Relaxed surfaces of HoPt4 (Cmmm)

Miller indices refer to the conventional cell with roughly a = 4.0 Å, b = 20.0 Å, c = 4.0 Å. A slab's termination, or an adsorbate's site, needn't be the most stable one. Unless it was free, the lattice is the bulk crystal's, which may come from another functional.

A (151) slab (10 Ho and 40 Pt atoms), relaxed in r2SCAN:
50
Lattice="5.7146 0 0 1.4419 12.4469 0 0 0 24.7764" pbc="T T F"
Ho 5.704 11.531 7.547
Ho 1.383 4.166 7.57
Pt 2.858 1.638 7.683
Pt 5.668 1.631 7.683
Pt 4.228 4.125 7.697
Pt 4.23 9.048 7.748
Pt 2.835 11.505 7.709
Pt 1.458 8.984 7.768
Pt 2.868 6.599 7.87
Pt 5.668 6.684 7.949
Pt 1.423 2.498 9.994
Ho 4.279 2.489 9.972
Pt 5.733 4.933 10.048
Ho 2.854 9.919 10.036
Pt 5.705 9.942 10.019
Pt 4.3 12.42 9.979
Pt 7.136 12.42 9.981
Pt 2.827 5.006 10.127
Pt 1.425 7.434 10.173
Pt 4.271 7.388 10.207
Ho 1.431 0.839 12.324
Pt 4.296 0.834 12.332
Pt 2.852 3.336 12.319
Pt 5.716 3.385 12.355
Pt 1.43 5.782 12.422
Pt 2.85 8.333 12.444
Pt 1.437 10.807 12.388
Pt 4.294 10.807 12.388
Pt 4.294 5.831 12.457
Ho 5.715 8.328 12.453
Pt 5.72 1.733 14.604
Pt 2.875 1.78 14.57
Pt 4.319 4.162 14.649
Pt 1.412 4.235 14.729
Ho 5.734 11.695 14.74
Ho 2.867 6.678 14.805
Pt 5.723 6.669 14.783
Pt 1.452 9.194 14.795
Pt 4.288 9.194 14.798
Pt 2.883 11.673 14.757
Pt 1.478 2.484 16.827
Pt 4.278 2.568 16.906
Pt 2.916 0.12 17.028
Pt 5.688 0.183 17.009
Pt 2.918 5.043 17.08
Pt 1.477 7.536 17.094
Pt 4.288 7.53 17.093
Pt 5.752 10.109 17.067
Ho 5.763 5.001 17.206
Ho 2.884 10.083 17.23

A (010) slab (4 Ho and 16 Pt atoms), relaxed in r2SCAN:
20
Lattice="4.0371 0 0 0 4.0446 0 0 0 33.8214" pbc="T T F"
Pt 0 0 7.778
Pt 2.019 2.022 7.782
Ho 2.019 0 9.726
Pt 0 2.022 9.772
Pt 0 0 11.817
Pt 2.019 2.022 11.817
Ho 2.019 0 13.867
Pt 0 2.022 13.879
Pt 2.019 2.022 15.885
Pt 0 0 15.957
Pt 2.019 0 17.936
Pt 0 2.022 17.864
Pt 0 0 19.943
Ho 2.019 2.022 19.954
Pt 2.019 0 22.004
Pt 0 2.022 22.005
Pt 0 0 24.049
Ho 2.019 2.022 24.095
Pt 2.019 0 26.039
Pt 0 2.022 26.043

A (131) slab (8 Ho and 32 Pt atoms), relaxed in r2SCAN:
40
Lattice="5.7146 0 0 -1.4207 11.0576 0 0 0 25.3539" pbc="T T F"
Pt 2.848 5.772 7.932
Pt -0.093 5.832 7.958
Ho 1.37 3.442 8.111
Pt 4.229 3.375 8.145
Pt -0.066 1.057 8.746
Pt 2.849 1.058 8.747
Ho 2.827 9.651 9.065
Pt -0.048 9.707 9.301
Pt 1.396 7.327 9.656
Pt 4.262 7.291 9.814
Pt 0.001 4.82 10.387
Pt 2.81 4.921 10.434
Pt 1.412 2.409 10.831
Ho 4.264 2.416 10.796
Pt 1.436 11.032 11.345
Pt 4.259 11.035 11.359
Pt 2.834 8.626 11.808
Ho -0.004 8.621 11.886
Pt 1.434 6.159 12.458
Pt 4.29 6.202 12.459
Pt 2.856 3.748 12.894
Pt -0.003 3.791 12.895
Ho 1.435 1.329 13.468
Pt 4.312 1.325 13.546
Pt 1.466 9.973 13.995
Pt 4.289 9.976 14.009
Pt 0.019 7.541 14.523
Ho 2.882 7.534 14.558
Pt 4.335 5.029 14.92
Pt 1.431 5.13 14.967
Pt 2.884 2.659 15.54
Pt 0.035 2.623 15.698
Pt 1.48 0.243 16.052
Ho 4.319 0.299 16.289
Pt 1.497 8.893 16.608
Pt 4.297 8.892 16.606
Ho 0.062 6.508 17.243
Pt 2.917 6.576 17.209
Pt 1.525 4.118 17.396
Pt 4.298 4.178 17.422

A (111) slab (16 Ho and 64 Pt atoms), relaxed in r2SCAN:
80
Lattice="5.7146 0 0 -2.852 20.5856 0 0 0 26.6586" pbc="T T F"
Pt 0.023 20.375 7.779
Pt 2.854 20.366 7.779
Pt 2.874 4.034 8.495
Pt -0.062 4.099 8.521
Pt -1.422 14.278 8.483
Pt 1.346 14.333 8.51
Ho -1.437 18.161 8.654
Ho 2.833 7.969 8.769
Pt 1.4 18.204 8.886
Pt -0.042 7.993 9.026
Ho 1.409 1.801 9.225
Pt 4.271 1.771 9.2
Pt -0.037 12.028 9.329
Ho 2.817 12.09 9.256
Pt 1.433 5.866 9.869
Pt 2.842 16.105 9.901
Pt 4.253 5.867 10.035
Pt -0.017 16.109 10.046
Pt 1.425 9.884 10.354
Pt 4.252 9.885 10.353
Pt -0.028 20.144 10.458
Pt 2.875 20.151 10.458
Pt -0.009 3.627 11.135
Pt 2.824 3.722 11.149
Pt 1.429 13.891 11.148
Pt -1.469 13.99 11.146
Pt 2.834 7.701 11.597
Pt -1.455 17.934 11.603
Ho -0.008 7.698 11.711
Ho 1.421 17.95 11.659
Pt 1.42 1.405 12.132
Ho 4.272 1.412 12.103
Ho -0.008 11.668 12.137
Pt 2.855 11.665 12.118
Pt 1.426 5.441 12.826
Pt 4.269 5.507 12.843
Pt 2.858 15.728 12.831
Pt -0.011 15.791 12.85
Pt 0.005 19.791 13.287
Pt 2.838 19.792 13.286
Pt 1.435 9.5 13.373
Pt 4.267 9.501 13.371
Pt 2.855 3.199 13.815
Pt -0.016 3.265 13.832
Pt -1.431 13.501 13.809
Pt 1.414 13.564 13.828
Pt -0.01 7.302 14.527
Ho -1.434 17.624 14.521
Pt 1.418 17.627 14.54
Ho 2.853 7.295 14.556
Ho 1.418 1.008 14.947
Ho 2.852 11.342 14.999
Pt 4.291 1.005 15.062
Pt 0.013 11.358 15.056
Pt 4.301 4.984 15.509
Pt 1.419 5.079 15.524
Pt 0.027 15.302 15.513
Pt 2.843 15.401 15.51
Pt 1.397 9.141 16.201
Pt 4.301 9.148 16.201
Pt 0.021 19.406 16.305
Pt 2.847 19.408 16.305
Pt 2.872 2.839 16.624
Pt -1.425 13.183 16.613
Pt -0.023 2.841 16.79
Pt 1.431 13.186 16.758
Pt -1.405 17.264 17.33
Ho 0.001 6.906 17.434
Ho 1.455 17.202 17.402
Pt 2.853 6.936 17.458
Pt 1.452 0.714 17.633
Pt 2.872 11.088 17.773
Ho 4.291 0.737 17.89
Ho -0.005 11.131 18.004
Pt 1.472 4.607 18.138
Pt 2.927 14.959 18.148
Pt 4.251 4.672 18.163
Pt -0.02 15.013 18.176
Pt 1.419 8.926 18.88
Pt 4.249 8.917 18.88
